Relaxed crystal structures

YCu5 (P6/mmm), relaxed in r2SCAN+rVV10:
{"group": "P6/mmm", "cell": {"a": 4.978, "c": 4.015}, "sites": [["Y", "1a", 0, 0, 0], ["Cu", "2c", "1/3", "2/3", 0], ["Cu", "3g", 0.5, 0, 0.5]]}

Sr4Cu3Si (Pmm2), relaxed in r2SCAN+rVV10:
{"group": "Pmm2", "cell": {"a": 4.363, "b": 4.671, "c": 10.884}, "sites": [["Sr", "1a", 0, 0, 0], ["Sr", "1b", 0, 0.5, 0.5005], ["Sr", "1c", 0.5, 0, 0.7133], ["Sr", "1d", 0.5, 0.5, 0.2125], ["Cu", "1a", 0, 0, 0.3076], ["Cu", "1b", 0, 0.5, 0.8185], ["Cu", "1c", 0.5, 0, 0.4065], ["Si", "1d", 0.5, 0.5, 0.9053]]}

Sr4Cu3Si (P-6m2), relaxed in r2SCAN+rVV10:
{"group": "P-6m2", "cell": {"a": 4.249, "c": 15.803}, "sites": [["Sr", "2h", "1/3", "2/3", 0.1266], ["Sr", "2i", "2/3", "1/3", 0.3696], ["Cu", "1a", 0, 0, 0], ["Cu", "1e", "2/3", "1/3", 0], ["Cu", "1b", 0, 0, 0.5], ["Si", "1d", "1/3", "2/3", 0.5]]}

Y4BSe3 (Cmmm), relaxed in r2SCAN+rVV10:
{"group": "Cmmm", "cell": {"a": 8.128, "b": 11.349, "c": 3.965}, "sites": [["Y", "4g", 0.2799, 0, 0], ["Y", "4j", 0, 0.2706, 0.5], ["B", "2c", 0.5, 0, 0.5], ["Se", "2d", 0, 0, 0.5], ["Se", "4e", 0.25, 0.25, 0]]}

Y4BSe3 (R-3m), relaxed in r2SCAN+rVV10:
{"group": "R-3m", "cell": {"a": 3.953, "c": 40.448}, "sites": [["Y", "6c", 0, 0, 0.1246], ["Y", "6c", 0, 0, 0.3675], ["B", "3a", 0, 0, 0], ["Se", "6c", 0, 0, 0.251], ["Se", "3b", 0, 0, 0.5]]}

Ca4Au5Ge3 (Cm), relaxed in r2SCAN+rVV10:
{"group": "Cm", "cell": {"a": 10.613, "b": 4.511, "c": 10.573, "beta": 95}, "sites": [["Ca", "2a", 0, 0, 0], ["Ca", "2a", 0.2, 0, 0.2841], ["Ca", "2a", 0.4936, 0, 0.4929], ["Ca", "2a", 0.7004, 0, 0.7885], ["Au", "2a", 0.1941, 0, 0.5788], ["Au", "2a", 0.4119, 0, 0.7936], ["Au", "2a", 0.492, 0, 0.1926], ["Au", "2a", 0.7159, 0, 0.0742], ["Au", "2a", 0.9039, 0, 0.3047], ["Ge", "2a", 0.2959, 0, 0.9987], ["Ge", "2a", 0.7931, 0, 0.5137], ["Ge", "2a", 0.9825, 0, 0.6952]]}

Ca4Au5Ge3 (Pm), relaxed in r2SCAN+rVV10:
{"group": "Pm", "cell": {"a": 7.203, "b": 4.498, "c": 7.802, "beta": 89.93}, "sites": [["Ca", "1a", 0, 0, 0.71], ["Ca", "1a", 0.4965, 0, 0.8043], ["Ca", "1b", 0.5023, 0.5, 0.2068], ["Ca", "1b", -0.0086, 0.5, 0.2908], ["Au", "1a", 0.2121, 0, 0.0881], ["Au", "1a", 0.6809, 0, 0.4378], ["Au", "1b", 0.2945, 0.5, 0.588], ["Au", "1b", 0.8077, 0.5, 0.8956], ["Au", "1a", 0.7874, 0, 0.0958], ["Ge", "1a", 0.2935, 0, 0.4141], ["Ge", "1b", 0.1926, 0.5, 0.9188], ["Ge", "1b", 0.6835, 0.5, 0.5885]]}
